Relaxed structures: Cmcm FeAl6(001) on Pm-3m ZrRu(110)

5 cells of FeAl6(001) on 8 of ZrRu(110), with [010] along [001]; the film is strained by +1.8% and −0.1% in the plane and −0.8% along its normal. The learned potential PET-MAD placed the film on the substrate, for up to three pairs of terminations. DFT then relaxed up to 6 Å on each side of the interface, with the rest of the substrate held and the rest of the film rigid, and the same atoms of each slab alone.

The interface (90 Al, 15 Fe, 40 Ru and 40 Zr atoms), relaxed in r2SCAN+rVV10:
185
Lattice="-6.5082 0 0 -3.2541 -18.4079 0 0 0 38.4" pbc="T T F"
Zr -6.502 -13.806 7.6
Zr -3.248 -13.806 7.6
Zr -6.502 -9.204 7.6
Zr -3.248 -9.204 7.6
Zr -6.502 -4.601 7.6
Zr -3.248 -4.601 7.6
Zr -6.502 0 7.6
Zr -3.248 0 7.6
Ru -8.128 -16.11 7.849
Ru -4.874 -16.11 7.849
Ru -8.128 -11.508 7.849
Ru -4.874 -11.508 7.849
Ru -4.874 -6.906 7.849
Ru -1.62 -6.906 7.849
Ru -4.874 -2.304 7.849
Ru -1.62 -2.304 7.849
Zr -6.502 -16.106 9.916
Zr -3.248 -16.106 9.916
Ru -8.136 -13.808 9.936
Ru -4.882 -13.808 9.936
Zr -6.502 -11.505 9.916
Zr -3.248 -11.505 9.916
Ru -4.882 -9.206 9.936
Ru -1.628 -9.206 9.936
Zr -6.502 -6.903 9.916
Zr -3.248 -6.903 9.916
Ru -4.882 -4.604 9.936
Ru -1.628 -4.604 9.936
Zr -6.502 -2.3 9.916
Zr -3.248 -2.3 9.916
Ru -4.882 -0.002 9.936
Ru -1.628 -0.002 9.936
Ru -8.135 -16.107 12.255
Ru -4.881 -16.107 12.255
Zr -6.508 -13.806 12.255
Zr -3.254 -13.806 12.255
Ru -8.135 -11.505 12.255
Ru -4.881 -11.505 12.255
Zr -6.508 -9.204 12.255
Zr -3.254 -9.204 12.255
Ru -4.881 -6.903 12.255
Ru -1.627 -6.903 12.255
Zr -6.508 -4.602 12.255
Zr -3.254 -4.602 12.255
Ru -4.881 -2.301 12.255
Ru -1.627 -2.301 12.255
Zr -3.254 0 12.255
Zr 0 0 12.255
Zr -6.455 -16.128 14.519
Zr -3.209 -16.082 14.543
Ru -8.101 -13.806 14.536
Zr -6.455 -11.485 14.518
Zr -3.209 -11.53 14.543
Zr -3.284 -6.908 14.512
Ru -4.924 -4.593 14.534
Ru -1.672 -4.611 14.533
Zr -6.538 -2.295 14.512
Ru -4.819 -13.806 14.576
Ru -8.125 -9.19 14.576
Ru -4.886 -9.204 14.575
Zr -6.56 -6.945 14.556
Zr -3.307 -2.26 14.557
Ru -4.871 -0.014 14.577
Ru -1.632 0.001 14.575
Ru -8.017 -16.069 16.676
Ru -8.019 -11.543 16.675
Zr -6.426 -13.806 16.763
Zr -3.273 -9.19 16.814
Ru -5.001 -6.877 16.755
Zr -6.622 -4.593 16.794
Zr -3.367 -4.611 16.799
Ru -1.749 -2.327 16.755
Zr -0.019 -0.014 16.816
Ru -4.742 -16.131 16.852
Ru -4.743 -11.481 16.853
Zr -6.46 -18.309 17.037
Zr -6.46 -9.306 17.033
Ru -1.71 -6.91 16.998
Ru -4.964 -2.295 16.996
Zr -3.129 -13.806 17.055
Al -8.866 -16.273 18.929
Al -2.36 -11.344 18.928
Al -6.404 -6.908 18.908
Al -3.731 -6.794 18.882
Al -0.484 -2.41 18.881
Al -3.158 -2.32 18.912
Al -5.218 -15.168 19.073
Al -5.219 -12.446 19.074
Al -1.918 -8.689 19.218
Al -1.766 -4.72 19.194
Al -5.051 -4.503 19.188
Al -5.172 -0.523 19.218
Al -4.489 -17.796 19.473
Al -4.49 -9.817 19.47
Al -7.778 -13.809 19.57
Fe -5.656 -13.808 21.046
Al -6.514 -8.76 20.967
Al -3.258 -0.451 20.966
Fe -8.852 -17.499 21.127
Al -6.785 -16.155 21.108
Al -3.434 -15.154 21.134
Al -3.432 -12.464 21.129
Al -6.788 -11.463 21.115
Fe -2.345 -10.117 21.126
Fe -5.441 -6.354 21.084
Fe -2.182 -2.851 21.087
Al -3.466 -7.816 21.302
Al -3.373 -5.111 21.256
Al -6.622 -4.088 21.277
Al -6.715 -1.39 21.296
Al -7.633 -6.458 22.052
Al -4.373 -2.745 22.06
Al -4.411 -17.481 22.279
Al -7.677 -13.807 22.306
Al -4.412 -10.135 22.277
Al -8.584 -16.211 23.246
Al -5.351 -15.1 23.227
Al -5.338 -12.523 23.221
Al -1.964 -8.825 23.236
Al -5.413 -7.718 23.245
Al -2.144 -1.496 23.24
Al -5.232 -0.388 23.245
Al -2.089 -11.41 23.253
Al -5.287 -5.151 23.278
Al -2.053 -4.064 23.284
Al -6.262 -17.503 24.072
Al -3.007 -13.821 24.072
Al -6.262 -10.14 24.072
Al -3.007 -6.458 24.072
Al -6.262 -2.777 24.072
Fe -8.278 -17.482 25.399
Al -3.916 -16.149 25.397
Al -7.187 -15.138 25.397
Fe -5.024 -13.8 25.399
Al -7.17 -12.468 25.397
Al -3.933 -11.456 25.397
Fe -8.278 -10.118 25.399
Al -3.916 -8.786 25.397
Al -7.187 -7.775 25.397
Fe -5.024 -6.437 25.399
Al -7.17 -5.105 25.397
Al -3.933 -4.093 25.397
Fe -1.77 -2.755 25.399
Al -3.916 -1.423 25.397
Al -0.679 -0.412 25.397
Al -6.282 -17.486 26.729
Al -3.028 -13.805 26.729
Al -6.282 -10.123 26.729
Al -3.028 -6.442 26.729
Al -6.282 -2.76 26.729
Al -8.537 -16.185 27.54
Al -5.293 -15.101 27.535
Al -5.283 -12.504 27.54
Al -2.039 -11.42 27.535
Al -2.029 -8.822 27.54
Al -5.293 -7.738 27.535
Al -5.283 -5.141 27.54
Al -2.039 -4.056 27.535
Al -2.028 -1.459 27.54
Al -5.293 -0.375 27.535
Al -4.284 -17.481 28.284
Al -7.538 -13.799 28.284
Al -4.284 -10.118 28.284
Al -7.538 -6.436 28.284
Al -4.284 -2.755 28.284
Fe -8.816 -17.482 29.576
Fe -5.562 -13.8 29.576
Fe -2.308 -10.119 29.576
Fe -5.562 -6.437 29.576
Fe -2.308 -2.756 29.576
Al -3.358 -15.138 29.742
Al -6.612 -11.456 29.742
Al -3.358 -7.774 29.742
Al -6.612 -4.093 29.742
Al -3.358 -0.411 29.742
Al -6.619 -16.144 29.751
Al -3.365 -12.462 29.751
Al -6.619 -8.78 29.751
Al -3.365 -5.099 29.751
Al -6.619 -1.417 29.751
Al -4.317 -17.474 30.904
Al -7.571 -13.792 30.904
Al -4.317 -10.111 30.904
Al -7.571 -6.429 30.904
Al -4.317 -2.748 30.904

The strained slab of Cmcm FeAl6(001) alone (90 Al and 15 Fe atoms), relaxed in r2SCAN+rVV10:
105
Lattice="-6.5082 0 0 -3.2541 -18.4079 0 0 0 25.6" pbc="T T F"
Al -5.443 -15.249 6.732
Al -2.188 -11.567 6.732
Al -5.443 -7.886 6.732
Al -2.188 -4.204 6.732
Al -5.443 -0.522 6.732
Al -8.261 -16.398 6.83
Al -5.007 -12.716 6.83
Al -1.753 -9.034 6.83
Al -5.007 -5.353 6.83
Al -1.753 -1.671 6.83
Al -4.367 -17.535 7.449
Al -7.621 -13.853 7.449
Al -4.367 -10.172 7.449
Al -7.621 -6.49 7.449
Al -4.367 -2.809 7.449
Al -3.411 -15.226 8.817
Al -6.665 -11.544 8.817
Al -3.411 -7.863 8.817
Al -6.665 -4.181 8.817
Al -3.411 -0.499 8.817
Fe -8.806 -17.546 9.015
Al -6.646 -16.196 9.045
Fe -5.552 -13.865 9.015
Al -3.392 -12.514 9.045
Fe -2.298 -10.183 9.015
Al -6.646 -8.833 9.045
Fe -5.552 -6.502 9.015
Al -3.392 -5.151 9.045
Fe -2.298 -2.82 9.015
Al -6.646 -1.47 9.045
Al -4.366 -17.532 10.19
Al -7.62 -13.851 10.19
Al -4.366 -10.169 10.19
Al -7.62 -6.488 10.19
Al -4.366 -2.806 10.19
Al -8.608 -16.218 11.114
Al -5.248 -15.114 11.118
Al -5.354 -12.536 11.114
Al -8.502 -11.433 11.118
Al -2.1 -8.854 11.114
Al -5.248 -7.751 11.118
Al -5.354 -5.173 11.114
Al -1.994 -4.07 11.118
Al -2.1 -1.491 11.114
Al -5.248 -0.388 11.118
Al -6.245 -17.499 11.956
Al -2.991 -13.818 11.956
Al -6.245 -10.136 11.956
Al -2.991 -6.455 11.956
Al -6.245 -2.773 11.956
Fe -8.262 -17.478 13.283
Al -3.899 -16.146 13.281
Al -7.17 -15.134 13.281
Fe -5.008 -13.796 13.283
Al -7.153 -12.464 13.281
Al -3.916 -11.453 13.281
Fe -8.262 -10.115 13.283
Al -3.899 -8.783 13.281
Al -7.17 -7.771 13.281
Fe -5.008 -6.433 13.283
Al -7.153 -5.101 13.281
Al -3.916 -4.09 13.281
Fe -1.753 -2.752 13.283
Al -3.899 -1.419 13.281
Al -0.662 -0.408 13.281
Al -6.266 -17.483 14.613
Al -3.012 -13.801 14.613
Al -6.266 -10.12 14.613
Al -3.012 -6.438 14.613
Al -6.266 -2.756 14.613
Al -8.52 -16.182 15.424
Al -5.276 -15.098 15.419
Al -5.266 -12.5 15.424
Al -2.022 -11.416 15.419
Al -2.012 -8.819 15.424
Al -5.276 -7.734 15.419
Al -5.266 -5.137 15.424
Al -2.022 -4.053 15.419
Al -2.012 -1.455 15.424
Al -5.276 -0.371 15.419
Al -4.267 -17.477 16.168
Al -7.521 -13.796 16.168
Al -4.267 -10.114 16.168
Al -7.521 -6.432 16.168
Al -4.267 -2.751 16.168
Fe -8.8 -17.478 17.459
Fe -5.545 -13.797 17.459
Fe -2.291 -10.115 17.459
Fe -5.545 -6.434 17.459
Fe -2.291 -2.752 17.459
Al -6.602 -16.14 17.635
Al -3.342 -15.134 17.626
Al -3.348 -12.458 17.635
Al -6.596 -11.452 17.626
Al -6.602 -8.777 17.635
Al -3.342 -7.771 17.626
Al -3.348 -5.095 17.635
Al -6.596 -4.089 17.626
Al -6.602 -1.414 17.635
Al -3.342 -0.408 17.626
Al -4.3 -17.47 18.788
Al -7.554 -13.789 18.788
Al -4.3 -10.107 18.788
Al -7.554 -6.425 18.788
Al -4.3 -2.744 18.788

The interface (90 Al, 15 Fe, 40 Ru and 40 Zr atoms), relaxed in r2SCAN+rVV10:
185
Lattice="-6.5082 0 0 -3.2541 -18.4079 0 0 0 35.84" pbc="T T F"
Zr -6.502 -13.806 6.568
Zr -3.248 -13.806 6.568
Zr -6.502 -9.204 6.568
Zr -3.248 -9.204 6.568
Zr -6.502 -4.601 6.568
Zr -3.248 -4.601 6.568
Zr -6.502 0 6.568
Zr -3.248 0 6.568
Ru -8.128 -16.11 6.816
Ru -4.874 -16.11 6.816
Ru -8.128 -11.508 6.816
Ru -4.874 -11.508 6.816
Ru -4.874 -6.906 6.816
Ru -1.62 -6.906 6.816
Ru -4.874 -2.304 6.816
Ru -1.62 -2.304 6.816
Zr -6.502 -16.106 8.883
Zr -3.248 -16.106 8.883
Ru -8.136 -13.808 8.903
Ru -4.882 -13.808 8.903
Zr -6.502 -11.505 8.883
Zr -3.248 -11.505 8.883
Ru -4.882 -9.206 8.903
Ru -1.628 -9.206 8.903
Zr -6.502 -6.903 8.883
Zr -3.248 -6.903 8.883
Ru -4.882 -4.604 8.903
Ru -1.628 -4.604 8.903
Zr -6.502 -2.3 8.883
Zr -3.248 -2.3 8.883
Ru -4.882 -0.002 8.903
Ru -1.628 -0.002 8.903
Ru -8.135 -16.107 11.222
Ru -4.881 -16.107 11.222
Zr -6.508 -13.806 11.222
Zr -3.254 -13.806 11.222
Ru -8.135 -11.505 11.222
Ru -4.881 -11.505 11.222
Zr -6.508 -9.204 11.222
Zr -3.254 -9.204 11.222
Ru -4.881 -6.903 11.222
Ru -1.627 -6.903 11.222
Zr -6.508 -4.602 11.222
Zr -3.254 -4.602 11.222
Ru -4.881 -2.301 11.222
Ru -1.627 -2.301 11.222
Zr -3.254 0 11.222
Zr 0 0 11.222
Zr -6.519 -11.505 13.443
Ru -8.094 -18.392 13.51
Ru -4.862 -18.393 13.522
Zr -3.234 -16.063 13.465
Ru -8.139 -13.795 13.513
Ru -4.88 -13.802 13.547
Zr -3.285 -11.505 13.536
Ru -4.88 -9.208 13.546
Ru -1.632 -9.215 13.513
Zr -3.234 -6.946 13.467
Ru -4.863 -4.617 13.523
Ru -1.588 -4.62 13.511
Zr -6.48 -2.318 13.508
Zr -3.228 -2.286 13.509
Zr -6.481 -16.103 13.556
Zr -6.482 -6.906 13.557
Ru -8.188 -11.504 15.623
Zr -9.652 -18.27 15.704
Ru -8.04 -16.013 15.727
Ru -1.533 -6.996 15.727
Zr -3.149 -4.739 15.708
Ru -4.814 -2.301 15.714
Ru -1.559 -2.303 15.703
Ru -4.806 -16.18 15.81
Zr -6.569 -13.587 15.821
Ru -4.833 -11.505 15.837
Zr -6.569 -9.423 15.819
Ru -4.808 -6.829 15.815
Zr -3.322 -13.928 15.972
Zr -3.323 -9.082 15.974
Zr -3.216 -0.024 16.045
Zr -6.472 -4.578 16.051
Al -6.379 -15.648 17.626
Al -3.031 -11.507 17.618
Al -6.383 -7.37 17.628
Al -3.241 -2.763 17.564
Al -6.526 -1.823 17.57
Al -4.713 -17.493 18.222
Al -8.668 -16.721 18.176
Al -2.166 -6.296 18.174
Al -4.721 -5.526 18.231
Al -5.261 -12.88 18.422
Al -5.264 -10.137 18.422
Al -8.384 -13.941 18.626
Al -1.877 -9.077 18.627
Fe -1.056 -3.83 18.603
Fe -4.314 -0.778 18.6
Fe -4.152 -15.155 18.659
Fe -7.371 -11.51 18.707
Fe -4.154 -7.864 18.66
Al -5.305 -3.184 19.167
Al -2.062 -1.411 19.2
Al -2.952 -4.138 19.925
Al -6.206 -0.467 19.93
Al -6.091 -15.218 20.088
Al -2.815 -11.51 20.115
Al -6.089 -7.8 20.091
Al -7.19 -17.581 20.656
Al -3.796 -16.476 20.733
Al -3.793 -6.542 20.73
Al -7.197 -5.439 20.66
Al -3.883 -13.879 20.763
Al -7.065 -12.806 20.767
Al -7.066 -10.213 20.764
Al -3.881 -9.139 20.765
Al -0.72 -2.873 20.927
Al -3.989 -1.74 20.936
Al -8.088 -15.181 21.662
Al -4.819 -11.507 21.671
Al -1.579 -7.835 21.663
Al -4.844 -4.215 21.683
Al -1.587 -0.393 21.691
Al -9.025 -17.539 22.971
Al -5.788 -16.527 22.971
Fe -3.625 -15.189 22.973
Al -5.771 -13.857 22.971
Al -2.534 -12.846 22.971
Fe -6.879 -11.508 22.973
Al -2.517 -10.176 22.971
Al -5.788 -9.164 22.971
Fe -3.625 -7.826 22.973
Al -5.771 -6.494 22.971
Al -2.534 -5.482 22.971
Fe -6.879 -4.144 22.973
Al -2.517 -2.812 22.971
Al -5.788 -1.801 22.971
Fe -3.625 -0.463 22.973
Al -8.114 -15.211 24.296
Al -4.86 -11.53 24.296
Al -1.606 -7.848 24.296
Al -4.86 -4.167 24.296
Al -1.606 -0.485 24.296
Al -7.173 -17.601 25.112
Al -3.913 -16.487 25.106
Al -3.919 -13.92 25.112
Al -7.167 -12.805 25.106
Al -7.173 -10.238 25.112
Al -3.913 -9.123 25.106
Al -3.919 -6.557 25.112
Al -7.167 -5.442 25.106
Al -0.664 -2.875 25.112
Al -3.913 -1.76 25.106
Al -6.223 -15.206 26.035
Al -2.969 -11.524 26.035
Al -6.223 -7.843 26.035
Al -2.969 -4.161 26.035
Al -6.223 -0.48 26.035
Al -5.256 -17.552 27.23
Fe -4.164 -15.209 27.219
Al -8.51 -13.871 27.23
Fe -7.418 -11.527 27.219
Al -5.256 -10.189 27.23
Fe -4.164 -7.846 27.219
Al -2.002 -6.508 27.23
Fe -0.91 -4.164 27.219
Al -5.256 -2.826 27.23
Fe -4.164 -0.482 27.219
Al -8.519 -16.558 27.28
Al -5.265 -12.877 27.28
Al -2.011 -9.195 27.28
Al -5.265 -5.513 27.28
Al -2.011 -1.832 27.28
Al -6.229 -15.205 28.77
Al -2.975 -11.524 28.77
Al -6.229 -7.842 28.77
Al -2.975 -4.161 28.77
Al -6.229 -0.479 28.77
Al -7.035 -17.629 29.387
Al -3.875 -16.51 29.405
Al -3.78 -13.947 29.387
Al -7.129 -12.828 29.405
Al -7.035 -10.266 29.387
Al -3.875 -9.147 29.405
Al -3.781 -6.584 29.387
Al -7.129 -5.465 29.405
Al -0.526 -2.902 29.387
Al -3.875 -1.784 29.405

The strained slab of Cmcm FeAl6(001) alone (90 Al and 15 Fe atoms), relaxed in r2SCAN+rVV10:
105
Lattice="-6.5082 0 0 -3.2541 -18.4079 0 0 0 25.6" pbc="T T F"
Al -6.157 -15.192 6.787
Al -2.903 -11.511 6.787
Al -6.157 -7.829 6.787
Al -2.903 -4.148 6.787
Al -6.157 -0.466 6.787
Al -5.208 -17.531 7.932
Al -8.463 -16.535 7.931
Al -8.462 -13.849 7.932
Al -5.209 -12.854 7.931
Al -5.208 -10.168 7.932
Al -1.955 -9.173 7.931
Al -1.954 -6.486 7.932
Al -5.21 -5.491 7.931
Al -5.208 -2.804 7.932
Al -1.955 -1.809 7.931
Fe -4.135 -15.192 8.143
Fe -7.389 -11.511 8.143
Fe -4.135 -7.829 8.143
Fe -0.881 -4.147 8.143
Fe -4.135 -0.466 8.143
Al -6.13 -15.191 9.408
Al -2.876 -11.51 9.408
Al -6.13 -7.829 9.408
Al -2.876 -4.147 9.408
Al -6.13 -0.465 9.408
Al -7.114 -17.579 10.171
Al -3.86 -16.485 10.174
Al -3.86 -13.898 10.171
Al -7.114 -12.804 10.174
Al -7.114 -10.216 10.171
Al -3.86 -9.122 10.174
Al -3.86 -6.535 10.171
Al -7.114 -5.441 10.174
Al -0.606 -2.853 10.171
Al -3.859 -1.759 10.174
Al -8.084 -15.19 11.01
Al -4.83 -11.508 11.01
Al -1.576 -7.826 11.01
Al -4.83 -4.145 11.01
Al -1.576 -0.463 11.01
Al -8.993 -17.539 12.336
Al -5.756 -16.528 12.335
Fe -3.593 -15.19 12.338
Al -5.739 -13.858 12.336
Al -2.502 -12.846 12.335
Fe -6.847 -11.508 12.338
Al -2.485 -10.176 12.336
Al -5.756 -9.165 12.335
Fe -3.593 -7.827 12.338
Al -5.739 -6.494 12.336
Al -2.502 -5.483 12.335
Fe -6.847 -4.145 12.338
Al -2.485 -2.813 12.336
Al -5.756 -1.801 12.335
Fe -3.593 -0.463 12.338
Al -8.082 -15.212 13.661
Al -4.828 -11.53 13.661
Al -1.574 -7.849 13.661
Al -4.828 -4.167 13.661
Al -1.574 -0.485 13.661
Al -7.141 -17.602 14.477
Al -3.881 -16.487 14.471
Al -3.887 -13.92 14.477
Al -7.135 -12.806 14.471
Al -7.141 -10.239 14.477
Al -3.881 -9.124 14.471
Al -3.887 -6.557 14.477
Al -7.135 -5.442 14.471
Al -0.633 -2.876 14.477
Al -3.881 -1.761 14.471
Al -6.191 -15.206 15.399
Al -2.937 -11.525 15.399
Al -6.191 -7.843 15.399
Al -2.937 -4.162 15.399
Al -6.191 -0.48 15.399
Al -5.224 -17.553 16.595
Al -8.487 -16.559 16.645
Fe -4.132 -15.209 16.584
Al -8.478 -13.871 16.595
Al -5.233 -12.877 16.645
Fe -7.386 -11.528 16.584
Al -5.224 -10.19 16.595
Al -1.979 -9.195 16.645
Fe -4.132 -7.846 16.584
Al -1.97 -6.508 16.595
Al -5.233 -5.514 16.645
Fe -0.878 -4.165 16.584
Al -5.224 -2.827 16.595
Al -1.979 -1.832 16.645
Fe -4.132 -0.483 16.584
Al -6.197 -15.206 18.134
Al -2.943 -11.524 18.134
Al -6.197 -7.843 18.134
Al -2.943 -4.161 18.134
Al -6.197 -0.48 18.134
Al -7.003 -17.629 18.752
Al -3.843 -16.51 18.77
Al -3.749 -13.948 18.752
Al -7.097 -12.829 18.77
Al -7.003 -10.266 18.752
Al -3.843 -9.147 18.77
Al -3.749 -6.585 18.752
Al -7.097 -5.466 18.77
Al -7.003 -2.903 18.752
Al -3.843 -1.784 18.77

The interface (90 Al, 15 Fe, 40 Ru and 40 Zr atoms), relaxed in r2SCAN+rVV10:
185
Lattice="-6.5082 0 0 -3.2541 -18.4079 0 0 0 35.84" pbc="T T F"
Zr -6.502 -13.806 6.711
Zr -3.248 -13.806 6.711
Zr -6.502 -9.204 6.711
Zr -3.248 -9.204 6.711
Zr -6.502 -4.601 6.711
Zr -3.248 -4.601 6.711
Zr -6.502 0 6.711
Zr -3.248 0 6.711
Ru -8.128 -16.11 6.959
Ru -4.874 -16.11 6.959
Ru -8.128 -11.508 6.959
Ru -4.874 -11.508 6.959
Ru -4.874 -6.906 6.959
Ru -1.62 -6.906 6.959
Ru -4.874 -2.304 6.959
Ru -1.62 -2.304 6.959
Zr -6.502 -16.106 9.026
Zr -3.248 -16.106 9.026
Ru -8.136 -13.808 9.046
Ru -4.882 -13.808 9.046
Zr -6.502 -11.505 9.026
Zr -3.248 -11.505 9.026
Ru -4.882 -9.206 9.046
Ru -1.628 -9.206 9.046
Zr -6.502 -6.903 9.026
Zr -3.248 -6.903 9.026
Ru -4.882 -4.604 9.046
Ru -1.628 -4.604 9.046
Zr -6.502 -2.3 9.026
Zr -3.248 -2.3 9.026
Ru -4.882 -0.002 9.046
Ru -1.628 -0.002 9.046
Ru -8.135 -16.107 11.365
Ru -4.881 -16.107 11.365
Zr -6.508 -13.806 11.365
Zr -3.254 -13.806 11.365
Ru -8.135 -11.505 11.365
Ru -4.881 -11.505 11.365
Zr -6.508 -9.204 11.365
Zr -3.254 -9.204 11.365
Ru -4.881 -6.903 11.365
Ru -1.627 -6.903 11.365
Zr -6.508 -4.602 11.365
Zr -3.254 -4.602 11.365
Ru -4.881 -2.301 11.365
Ru -1.627 -2.301 11.365
Zr -3.254 0 11.365
Zr 0 0 11.365
Zr -3.245 -16.106 13.589
Ru -4.888 -13.805 13.64
Zr -6.489 -11.529 13.624
Zr -3.234 -2.275 13.624
Ru -1.634 0.001 13.639
Ru -8.12 -18.39 13.661
Zr -6.503 -16.107 13.688
Ru -8.121 -13.823 13.661
Zr -3.239 -11.481 13.666
Ru -4.876 -9.216 13.669
Ru -1.644 -9.197 13.656
Zr -6.527 -6.866 13.696
Zr -3.272 -6.939 13.695
Ru -4.898 -4.606 13.656
Ru -1.622 -4.589 13.668
Zr -6.492 -2.324 13.665
Ru -4.887 -16.107 15.817
Ru -8.114 -11.509 15.835
Ru -4.861 -2.294 15.838
Zr -3.267 -18.304 15.873
Zr -3.267 -13.909 15.874
Ru -4.793 -11.618 15.91
Zr -6.577 -9.269 15.858
Ru -4.926 -6.963 15.915
Ru -1.672 -6.837 15.916
Zr -3.322 -4.535 15.857
Ru -1.54 -2.189 15.903
Ru -8.048 -16.105 16.051
Zr -6.523 -13.735 16.081
Zr -3.268 -0.07 16.086
Zr -3.264 -9.24 16.218
Zr -6.516 -4.561 16.217
Al -6.089 -16.101 18.01
Al -2.73 -12.106 17.964
Al -5.981 -1.684 17.971
Al -5.428 -8.423 18.073
Al -2.167 -5.361 18.077
Al -8.331 -17.486 18.297
Al -8.327 -14.711 18.3
Al -5.068 -10.989 18.304
Al -1.816 -2.792 18.299
Al -4.685 -13.779 18.435
Al -7.81 -7.631 18.371
Al -4.545 -6.16 18.37
Al -1.428 -0.006 18.439
Al -7.633 -10.162 18.456
Al -4.375 -3.626 18.451
Al -6.965 -12.598 19.289
Al -3.409 -8.968 19.312
Al -6.654 -4.813 19.31
Al -3.708 -1.186 19.292
Al -3.822 -16.096 19.422
Fe -8.114 -16.099 20.528
Al -5.926 -7.33 20.531
Al -2.667 -6.457 20.543
Fe -4.84 -12.402 20.583
Fe -1.582 -1.387 20.584
Al -5.913 -17.43 20.685
Al -5.919 -14.764 20.667
Al -2.723 -13.774 20.681
Al -2.6 -11.128 20.669
Al -5.919 -10.06 20.706
Fe -1.552 -8.773 20.699
Fe -4.804 -5.018 20.699
Al -2.666 -3.726 20.692
Al -5.847 -2.661 20.685
Al -5.978 -0.014 20.669
Al -6.834 -12.408 21.94
Al -6.839 -5.048 21.948
Al -3.577 -1.367 21.943
Al -3.558 -16.092 22.009
Al -3.585 -8.725 21.95
Al -7.793 -17.398 22.78
Al -7.754 -14.807 22.774
Al -4.574 -13.71 22.798
Al -4.507 -11.132 22.783
Al -7.826 -10.03 22.822
Al -7.77 -7.442 22.777
Al -4.561 -6.354 22.784
Al -4.528 -3.767 22.817
Al -1.292 -2.666 22.789
Al -1.278 -0.087 22.794
Al -5.493 -16.115 23.647
Al -2.239 -12.434 23.647
Al -5.493 -8.752 23.647
Al -2.239 -5.071 23.647
Al -5.493 -1.389 23.647
Fe -7.51 -16.111 24.93
Al -3.164 -14.776 24.923
Fe -4.256 -12.43 24.93
Al -6.418 -11.095 24.923
Fe -7.51 -8.748 24.93
Al -3.163 -7.413 24.923
Fe -4.256 -5.067 24.93
Al -6.418 -3.731 24.923
Fe -1.002 -1.385 24.93
Al -3.163 -0.05 24.923
Al -3.171 -17.449 24.98
Al -6.425 -13.767 24.98
Al -3.171 -10.086 24.98
Al -6.425 -6.404 24.98
Al -3.171 -2.722 24.98
Al -5.502 -16.117 26.344
Al -2.248 -12.435 26.344
Al -5.502 -8.754 26.344
Al -2.248 -5.072 26.344
Al -5.502 -1.391 26.344
Al -7.816 -17.409 27.067
Al -7.856 -14.845 27.063
Al -4.562 -13.728 27.067
Al -4.602 -11.164 27.063
Al -7.816 -10.046 27.067
Al -1.348 -7.482 27.063
Al -4.562 -6.364 27.067
Al -4.602 -3.801 27.063
Al -1.308 -2.683 27.067
Al -1.348 -0.119 27.063
Al -3.666 -16.135 28.249
Al -6.92 -12.453 28.249
Al -3.666 -8.772 28.249
Al -6.92 -5.09 28.249
Al -3.666 -1.409 28.249
Fe -7.978 -16.122 29.044
Fe -4.724 -12.441 29.044
Fe -7.978 -8.759 29.044
Fe -4.724 -5.078 29.044
Fe -1.47 -1.396 29.044
Al -9.2 -18.393 29.252
Al -5.955 -17.543 29.268
Al -5.946 -14.712 29.252
Al -2.701 -13.862 29.268
Al -2.692 -11.03 29.252
Al -5.955 -10.18 29.268
Al -5.946 -7.349 29.252
Al -2.701 -6.499 29.268
Al -2.692 -3.667 29.252
Al -5.955 -2.817 29.268
